Relaxed surfaces of YZr2Li3Mn2N6 (Cm)

Miller indices refer to the conventional cell with roughly a = 5.8 Å, b = 10.1 Å, c = 5.5 Å, beta = 90.2°. A slab's termination, or an adsorbate's site, needn't be the most stable one. Unless it was free, the lattice is the bulk crystal's, which may come from another functional.

A (001) slab (6 Li, 4 Mn, 12 N, 2 Y and 4 Zr atoms), relaxed in r2SCAN with the first 11 atoms held:
28
Lattice="5.8307 0 0 -2.8767 5.0716 0 0 0 25.1897" pbc="T T F"
N 1.926 3.307 10.907
N 2.088 0.031 11.087
N -1.003 1.832 11.087
Li 1.159 1.99 12.042
Li 3.517 3.275 12.056
Li 1.113 4.675 12.056
Mn 4.881 1.621 13.134
Mn -0.999 5.045 13.134
N 3.738 0.083 14.011
N 0.928 1.592 14.031
N -1.772 3.292 14.011
Mn 1.97 0.073 7.675
Mn -0.91 1.749 7.674
N 3.789 0.263 8.498
N -1.641 3.426 8.498
N 0.953 1.638 8.557
Y 2.928 5.027 9.823
Zr 2.896 1.67 9.887
Zr 0.024 3.342 9.885
Y 2.865 4.92 15.291
Zr 2.847 1.588 15.381
Zr -0.024 3.26 15.381
N 4.783 1.695 16.533
N 1.87 3.211 16.517
N -0.886 4.997 16.533
Li 0.911 1.565 17.396
Li 3.869 3.292 17.406
Li 0.955 4.99 17.406

A (010) slab (9 Li, 6 Mn, 18 N, 3 Y and 6 Zr atoms), relaxed in r2SCAN with the first 14 atoms held:
42
Lattice="5.4848 0 0 0.0894 5.8685 0 0 0 29.0773" pbc="T T F"
N 4.137 0.919 12.688
N 1.272 4.772 12.75
Zr 5.496 2.933 12.87
Mn 3.321 4.897 12.902
Li 2.187 1.236 13.148
Y 5.473 0.016 14.539
N 1.05 2.026 14.539
Li 2.208 3.533 14.539
N 4.204 3.963 14.539
Li 2.187 1.236 15.929
Zr 5.496 2.933 16.207
Mn 3.321 4.897 16.175
N 1.272 4.772 16.327
N 4.137 0.919 16.389
Li 2.364 5.428 7.642
N 1.195 1.586 7.815
Mn 2.847 2.637 7.768
N 3.951 4.244 7.984
Zr 5.101 0.127 8.144
Y 0.057 3.034 9.399
N 1.041 5.098 9.421
Li 1.969 0.913 9.508
N 4.001 1.172 9.492
Li 3.041 4.66 9.899
Mn 3.232 2.137 11.185
N 1.209 1.823 11.307
N 4.26 3.918 11.324
Zr 0.183 5.83 11.302
N 1.209 1.824 17.77
N 4.26 3.919 17.753
Zr 0.183 5.831 17.775
Mn 3.232 2.138 17.892
Li 3.04 4.663 19.178
Li 1.967 0.915 19.569
N 3.999 1.175 19.586
Y 0.057 3.036 19.679
N 1.04 5.1 19.656
Zr 5.1 0.128 20.933
N 3.951 4.246 21.092
N 1.194 1.588 21.262
Mn 2.846 2.639 21.307
Li 2.363 5.43 21.434

A (20-1) slab (12 Li, 8 Mn, 24 N, 4 Y and 8 Zr atoms, net moment 0.1 μB), relaxed in r2SCAN with the first 25 atoms held:
56
Lattice="7.9743 0 0 1.6076 7.8106 0 0 0 24.84" pbc="T T F"
Li 5.658 2.817 10.826
Li 3.9 4.973 10.826
N 5.956 0.662 10.9
N 1.849 5.7 10.9
N 3.713 3.026 10.981
Zr 3.724 0.883 11.286
Zr 1.616 3.47 11.286
Y 7.47 6.089 11.312
N 7.395 3.641 11.472
N 5.057 6.51 11.472
N 1.41 1.149 11.579
Mn 7.405 1.647 11.983
Mn 3.105 6.921 11.983
Li 3.948 3.218 12.858
Li 6.034 0.213 13.43
Li 1.425 5.867 13.43
N 3.984 0.939 13.504
N 1.723 3.712 13.504
N 7.454 6.076 13.585
Y 1.63 1.328 13.916
Zr 7.466 3.933 13.89
Zr 5.358 6.52 13.89
N 7.191 1.749 14.076
N 3.163 6.691 14.076
N 5.151 4.199 14.183
Li 5.691 4.641 7.669
Li 8.028 2.038 7.768
Li 3.613 7.448 7.767
N 0.035 0.029 8.309
N 6.028 2.643 8.419
N 3.806 5.372 8.421
Y 3.624 2.954 8.692
Zr 5.991 0.53 8.854
Zr 1.727 5.757 8.855
N 3.61 0.633 9.029
N 1.348 3.414 9.02
N 7.26 5.921 8.966
Mn 7.37 3.876 9.332
Mn 5.281 6.439 9.335
Li 1.245 1.009 9.598
Mn 5.143 2.179 14.579
Mn 3.112 4.502 14.657
Li 7.566 6.207 15.458
Li 3.579 0.859 15.996
N 7.614 3.902 16.125
N 5.486 6.7 16.127
N 1.591 1.204 16.234
Zr 7.465 1.714 16.202
Zr 3.061 6.914 16.205
N 5.313 1.81 16.589
Y 5.351 4.376 16.576
N 2.999 4.743 16.692
N 8.9 7.122 16.7
Li 2.496 2.818 16.901
Mn 1.042 5.054 16.956
Mn 7.034 7.681 17.167

A (131) slab (12 Li, 8 Mn, 24 N, 4 Y and 8 Zr atoms), relaxed in r2SCAN with the first 25 atoms held:
56
Lattice="7.9743 0 0 1.6433 7.9253 0 0 0 24.7218" pbc="T T F"
Li 4.439 1.045 10.709
Li 7.792 6.9 10.657
N 5.847 7.088 10.837
N 8.216 4.378 10.92
N 2.214 1.765 11.087
Zr 7.957 2.183 11.239
Y 5.862 4.85 11.233
Zr 3.75 7.463 11.222
N 9.53 7.676 11.36
N 5.642 2.517 11.451
N 3.45 5.079 11.621
Mn 3.663 2.998 11.874
Mn 1.498 5.651 11.94
Li 6.034 7.264 12.782
Li 1.916 2.056 13.223
Li 8.181 4.126 13.275
N 7.945 2.245 13.403
N 3.984 7.46 13.486
N 5.956 4.847 13.653
Y 7.961 0.007 13.799
Zr 5.848 2.62 13.788
Zr 3.724 5.265 13.805
N 3.654 2.833 13.926
N 1.41 5.599 14.017
N 5.548 0.236 14.187
Li 6.173 0.59 7.747
Li 4.16 4.1 7.739
Li 2.142 6.049 7.679
N 2.142 4.133 8.205
N 4.458 1.157 8.532
N 8.106 6.647 8.532
Y 2.26 1.903 8.769
Zr 8.135 4.519 8.843
N 5.804 4.673 8.841
Zr 5.75 6.956 8.784
N 7.738 1.988 9.043
N 3.586 7.264 8.995
Mn 5.745 2.592 9.231
Mn 9.594 7.845 9.305
Li 3.166 5.079 9.643
Mn 3.575 0.7 14.506
Mn 7.291 6.087 14.454
Li 8.359 2.069 15.699
Li 5.609 4.747 15.677
N 6.002 2.655 16.083
N 3.727 5.428 16.054
Zr 1.525 5.581 16.137
N 1.641 7.888 16.149
Mn 3.596 7.625 16.188
Zr 5.87 0.477 16.263
Y 3.45 2.953 16.335
N 3.705 0.55 16.546
N 7.278 5.871 16.457
N 1.315 3.569 16.698
Mn 7.383 3.879 17.001
Li 5.571 6.502 17.159

A (10-1) slab (18 Li, 12 Mn, 36 N, 6 Y and 12 Zr atoms), relaxed in r2SCAN with the first 28 atoms held:
84
Lattice="7.9718 0 0 0 10.0767 0 0 0 26.192" pbc="T T F"
N 7.966 3.188 11.688
N 7.966 6.889 11.688
N 7.9 0 11.778
Mn 6.615 1.636 11.76
Mn 6.615 8.44 11.76
Zr 1.561 1.668 12.032
Li 4.735 5.038 12.037
Zr 1.561 8.408 12.032
Y 1.563 5.038 12.06
N 2.931 0 12.183
N 3.19 3.25 12.186
N 3.19 6.827 12.186
Li 4.282 1.391 12.485
Li 4.282 8.686 12.485
N 5.836 1.85 13.707
N 5.836 8.226 13.707
Mn 4.485 3.402 13.779
N 5.77 5.038 13.797
Mn 4.485 6.674 13.779
Li 2.606 0 14.056
Y 7.405 0 14.079
Zr 7.403 3.37 14.051
Zr 7.403 6.707 14.051
N 1.06 1.789 14.205
N 0.801 5.038 14.202
N 1.06 8.288 14.205
Li 2.153 3.648 14.504
Li 2.153 6.429 14.504
Mn 3.301 8.559 7.454
Mn 3.125 1.577 7.691
N 4.325 0.041 7.799
N 4.324 7.02 7.847
Li 0.549 1.517 7.916
N 4.318 3.08 7.891
Y 5.642 5.026 7.899
Li 0.62 5.053 7.928
Li 0.669 8.589 7.968
N 7.287 10.072 8.222
N 7.315 3.311 8.308
N 7.328 6.748 8.311
Zr 5.946 1.68 8.4
Zr 6.015 8.386 8.411
N 2.053 1.737 9.594
Mn 0.747 3.318 9.72
N 1.963 5.047 9.727
N 2.032 8.331 9.716
Li 0.513 0.009 9.817
Mn 0.723 6.758 9.753
Zr 3.629 3.398 9.933
Zr 3.596 6.705 9.905
N 4.997 5.044 10.076
Y 3.663 10.044 10.074
N 5.216 1.844 10.356
Li 6.393 3.706 10.419
Li 6.368 6.371 10.438
N 5.221 8.22 10.35
N 3.685 3.232 15.745
N 3.685 6.843 15.746
Mn 2.272 1.599 15.76
Mn 2.273 8.476 15.758
N 3.579 0 15.88
Li 0.586 5.044 16.022
Zr 5.238 1.629 16.091
Zr 5.238 8.446 16.092
Y 5.485 5.038 16.184
N 6.935 3.206 16.307
N 6.936 6.868 16.309
N 6.579 10.075 16.343
Li 7.91 1.383 16.677
Li 7.912 8.687 16.666
N 1.552 1.949 17.651
N 1.552 8.126 17.652
Zr 3.176 3.405 17.771
Mn 0.315 3.516 17.77
N 1.551 5.038 17.833
Mn 0.314 6.561 17.778
Zr 3.175 6.67 17.77
Y 2.963 10.075 18.115
N 4.587 1.768 18.151
N 4.587 8.307 18.152
N 4.527 5.037 18.259
Li 5.828 10.075 18.319
Li 5.675 3.353 18.69
Li 5.673 6.721 18.691
